Relaxed surfaces of Ti3WC4 (P63/mmc)

Miller indices refer to the conventional cell with roughly a = 3.0 Å, c = 20.1 Å. A slab's termination, or an adsorbate's site, needn't be the most stable one. Unless it was free, the lattice is the bulk crystal's, which may come from another functional.

A (10-10) slab (32 C, 24 Ti and 8 W atoms), relaxed in PBEsol:
64
Lattice="3.0218 0 0 0 20.0723 0 0 0 29.5696" pbc="T T F"
W 0 15.054 7.694
C 1.511 13.723 8.289
C 1.511 16.385 8.289
Ti 0 12.547 9.259
Ti 0 17.561 9.259
C 1.511 11.287 10.019
C 1.511 18.822 10.019
W 1.511 15.054 10.076
Ti 0 10.087 10.945
C 0 13.771 10.927
C 0 16.338 10.927
Ti 0 20.022 10.945
C 1.511 1.236 11.693
C 1.511 8.8 11.693
Ti 1.511 12.535 11.807
Ti 1.511 17.573 11.807
Ti 0 2.423 12.629
Ti 0 7.613 12.629
C 0 11.285 12.633
C 0 18.823 12.633
W 0 15.054 12.677
C 1.511 3.754 13.346
C 1.511 6.283 13.346
Ti 1.511 10.05 13.501
Ti 1.511 20.058 13.501
C 1.511 13.787 13.554
C 1.511 16.322 13.554
W 0 5.018 14.196
C 0 1.257 14.33
C 0 8.78 14.33
Ti 0 12.54 14.381
Ti 0 17.568 14.381
Ti 1.511 2.504 15.189
Ti 1.511 7.532 15.189
C 1.511 11.293 15.24
C 1.511 18.816 15.24
W 1.511 15.054 15.373
C 0 3.751 16.015
C 0 6.285 16.015
Ti 0 0.014 16.069
Ti 0 10.022 16.069
C 0 13.79 16.224
C 0 16.319 16.224
C 1.511 1.249 16.937
W 1.511 5.018 16.893
C 1.511 8.787 16.937
Ti 1.511 12.459 16.941
Ti 1.511 17.649 16.941
Ti 0 2.499 17.763
Ti 0 7.537 17.763
C 0 11.272 17.876
C 0 18.836 17.876
Ti 1.511 0.05 18.624
C 1.511 3.735 18.643
C 1.511 6.302 18.643
Ti 1.511 9.986 18.624
W 0 5.018 19.494
C 0 1.25 19.551
C 0 8.786 19.551
Ti 1.511 2.511 20.311
Ti 1.511 7.525 20.311
C 0 3.687 21.28
C 0 6.349 21.28
W 1.511 5.018 21.876

A (10-11) slab (32 C, 24 Ti and 8 W atoms), relaxed in PBEsol with the first 33 atoms held:
64
Lattice="3.0218 0 0 1.5109 20.2422 0 0 0 28.6867" pbc="T T F"
Ti 1.511 11.639 11.908
Ti 3.022 19.227 12.018
Ti 3.022 6.574 12.128
C 1.511 2.699 12.502
C 3.022 10.288 12.612
Ti 1.511 16.638 12.56
C 1.511 5.223 12.831
C 3.022 0.111 13.044
W 3.022 14.026 13.099
Ti 1.511 8.937 13.315
W 3.022 3.848 13.532
C 3.022 17.763 13.586
C 1.511 12.651 13.8
C 3.022 7.586 14.019
Ti 1.511 1.236 14.071
C 1.511 15.175 14.129
Ti 3.022 11.3 14.503
Ti 1.511 18.889 14.613
Ti 1.511 6.235 14.723
C 3.022 2.361 15.097
C 1.511 9.95 15.207
Ti 3.022 16.3 15.155
C 3.022 4.885 15.426
C 3.022 20.014 15.639
W 1.511 13.687 15.694
Ti 3.022 8.599 15.91
W 1.511 3.51 16.127
C 1.511 17.425 16.181
C 3.022 12.313 16.395
C 1.511 7.247 16.614
Ti 3.022 0.897 16.666
C 3.022 14.836 16.724
Ti 1.511 10.962 17.098
Ti 1.511 17.327 7.542
W 3.022 14.66 8.132
C 3.022 18.42 8.331
C 1.511 13.255 8.531
C 1.511 15.88 8.968
Ti 3.022 11.968 9.374
Ti 1.511 19.563 9.512
C 1.511 10.602 9.993
Ti 3.022 16.988 10.006
C 1.511 0.467 10.407
W 1.511 14.364 10.502
Ti 3.022 9.3 10.785
C 1.511 18.126 10.989
C 3.022 12.973 11.184
C 1.511 7.888 11.367
C 3.022 15.509 11.548
Ti 3.022 1.528 11.555
Ti 3.022 18.568 17.139
Ti 3.022 5.91 17.289
C 1.511 2.008 17.693
C 3.022 9.634 17.867
C 1.511 4.565 18.015
C 1.511 19.651 18.239
Ti 1.511 8.248 18.439
W 3.022 3.176 18.697
Ti 1.511 0.56 19.173
C 3.022 6.93 19.216
Ti 1.511 5.576 19.814
C 3.022 1.618 20.288
C 3.022 4.272 20.631
W 1.511 2.87 21.045

A (10-12) slab (40 C, 30 Ti and 10 W atoms), relaxed in PBEsol:
80
Lattice="3.0218 0 0 0 20.7435 0 0 0 29.5058" pbc="T T F"
Ti 1.511 16.705 7.548
W 0 14.029 7.821
C 1.511 12.596 8.049
C 0 17.698 8.463
Ti 0 11.23 8.728
C 1.511 15.123 8.815
C 1.511 9.81 9.154
Ti 0 8.434 9.761
Ti 1.511 18.669 9.755
Ti 0 16.092 9.976
C 1.511 6.983 10.172
W 1.511 13.448 10.156
C 1.511 2.679 10.55
C 0 11.991 10.658
Ti 0 5.66 10.785
C 0 19.711 10.762
C 1.511 4.069 11.114
C 1.511 17.097 11.086
Ti 1.511 10.564 11.201
C 0 14.457 11.331
C 0 9.156 11.691
W 0 2.703 11.851
Ti 1.511 20.646 11.946
Ti 1.511 7.734 12.25
Ti 0 18.067 12.244
Ti 1.511 15.458 12.489
C 0 6.286 12.718
W 0 12.787 12.677
C 0 0.974 13.056
C 1.511 11.345 13.197
Ti 1.511 4.877 13.288
C 1.511 19.104 13.343
C 0 16.445 13.615
Ti 0 9.897 13.705
C 0 3.469 13.823
C 1.511 13.805 13.851
C 1.511 8.491 14.232
W 1.511 1.984 14.294
Ti 0 20.077 14.491
Ti 0 7.07 14.753
Ti 1.511 17.442 14.753
Ti 0 14.807 15.015
W 1.511 12.157 15.211
C 1.511 5.649 15.273
C 1.511 0.336 15.655
C 0 10.672 15.683
Ti 0 4.243 15.801
C 0 18.439 15.89
Ti 1.511 9.263 16.218
C 1.511 15.78 16.163
C 1.511 2.795 16.309
C 0 13.167 16.45
W 0 1.354 16.829
C 0 7.854 16.788
Ti 1.511 19.426 17.017
Ti 1.511 6.406 17.256
Ti 0 16.817 17.262
Ti 1.511 14.237 17.56
W 0 11.438 17.655
C 0 4.984 17.815
C 0 20.427 18.175
Ti 1.511 3.577 18.305
C 1.511 10.071 18.392
C 1.511 17.787 18.42
Ti 0 8.481 18.72
C 0 15.173 18.744
C 0 2.149 18.848
C 1.511 11.461 18.956
C 1.511 7.158 19.334
W 1.511 0.692 19.35
Ti 0 18.792 19.53
Ti 0 5.707 19.745
Ti 1.511 16.215 19.75
C 1.511 4.33 20.352
C 1.511 19.761 20.69
Ti 0 2.911 20.778
C 0 17.186 21.043
C 1.511 1.545 21.456
W 0 0.111 21.685
Ti 1.511 18.179 21.957

A (20-23) slab (64 C, 48 Ti and 16 W atoms), relaxed in PBEsol with the first 72 atoms held:
128
Lattice="3.0218 0 0 1.5109 40.9051 0 0 0 29.0241" pbc="T T F"
W 3.022 34.139 11.595
Ti 1.511 21.313 11.753
C 1.511 40.456 11.941
C 1.511 4.667 12.053
Ti 3.022 18.695 12.13
C 3.022 27.653 12.104
C 3.022 9.736 12.155
C 1.511 32.722 12.207
C 3.022 37.838 12.318
Ti 1.511 16.076 12.507
W 3.022 3.251 12.665
Ti 1.511 26.261 12.721
C 1.511 35.22 12.695
Ti 1.511 8.343 12.772
C 3.022 22.37 12.849
Ti 3.022 31.33 12.823
W 3.022 13.435 12.879
Ti 1.511 0.609 13.037
C 1.511 19.753 13.226
C 3.022 24.868 13.337
C 3.022 6.95 13.388
C 1.511 29.937 13.44
Ti 1.511 38.896 13.414
C 1.511 12.019 13.491
C 3.022 17.134 13.602
Ti 3.022 36.278 13.791
W 1.511 23.452 13.949
Ti 1.511 5.557 14.005
C 1.511 14.516 13.979
C 3.022 1.667 14.133
Ti 3.022 10.626 14.107
Ti 3.022 28.544 14.056
W 1.511 33.636 14.163
Ti 3.022 20.81 14.321
C 3.022 39.954 14.51
C 3.022 4.165 14.621
C 1.511 9.234 14.724
Ti 1.511 18.192 14.698
C 1.511 27.151 14.672
C 3.022 32.22 14.775
C 1.511 37.335 14.887
Ti 3.022 15.574 15.075
W 1.511 2.748 15.233
Ti 3.022 7.84 15.34
Ti 3.022 25.759 15.289
C 3.022 34.718 15.263
W 1.511 12.933 15.447
C 1.511 21.868 15.417
Ti 1.511 30.827 15.391
Ti 3.022 0.107 15.605
C 3.022 19.25 15.794
C 1.511 24.366 15.906
C 1.511 6.447 15.957
C 3.022 29.435 16.008
Ti 3.022 38.394 15.982
C 3.022 11.516 16.059
C 1.511 16.632 16.171
Ti 1.511 35.776 16.359
C 3.022 14.014 16.548
W 3.022 22.95 16.517
Ti 3.022 5.055 16.573
Ti 1.511 28.042 16.624
C 1.511 1.164 16.701
Ti 1.511 10.124 16.676
W 3.022 33.134 16.731
Ti 1.511 20.308 16.89
C 1.511 39.452 17.078
C 1.511 3.662 17.19
C 3.022 26.649 17.241
C 3.022 8.731 17.292
Ti 3.022 17.69 17.266
C 1.511 31.718 17.343
Ti 1.511 17.077 7.539
W 3.022 14.385 7.965
C 1.511 12.959 8.274
C 3.022 18.121 8.394
Ti 3.022 37.282 8.831
C 1.511 15.549 8.877
Ti 3.022 11.63 9.041
W 1.511 34.578 9.246
C 1.511 10.226 9.562
Ti 1.511 19.188 9.637
C 3.022 33.152 9.564
C 1.511 38.327 9.688
Ti 3.022 16.592 9.979
C 3.022 35.744 10.155
Ti 3.022 8.903 10.266
W 1.511 13.94 10.313
Ti 1.511 31.825 10.327
C 3.022 20.299 10.583
C 1.511 7.454 10.776
C 3.022 12.509 10.911
C 3.022 30.422 10.859
Ti 3.022 39.368 10.949
C 1.511 17.666 11.031
Ti 1.511 36.786 11.266
C 1.511 3.324 11.362
C 3.022 15.018 11.427
Ti 3.022 6.186 11.488
Ti 1.511 11.13 11.566
Ti 1.511 29.077 11.566
C 3.022 36.8 17.518
W 3.022 2.248 17.809
Ti 1.511 7.316 17.828
Ti 1.511 25.265 17.826
Ti 3.022 30.204 17.905
C 3.022 21.35 17.986
C 1.511 33.065 18.032
Ti 3.022 40.502 18.132
C 1.511 18.714 18.392
C 3.022 5.962 18.537
C 3.022 23.879 18.468
Ti 1.511 37.914 18.462
C 1.511 28.931 18.617
Ti 1.511 4.566 19.069
W 1.511 22.452 19.063
Ti 3.022 27.492 19.128
C 3.022 0.641 19.245
Ti 3.022 19.82 19.383
C 3.022 38.968 19.718
C 3.022 3.235 19.834
C 1.511 26.162 19.822
W 1.511 1.811 20.153
Ti 3.022 24.763 20.331
C 1.511 20.8 20.554
Ti 1.511 40.012 20.572
C 1.511 23.425 21.068
W 3.022 22 21.391
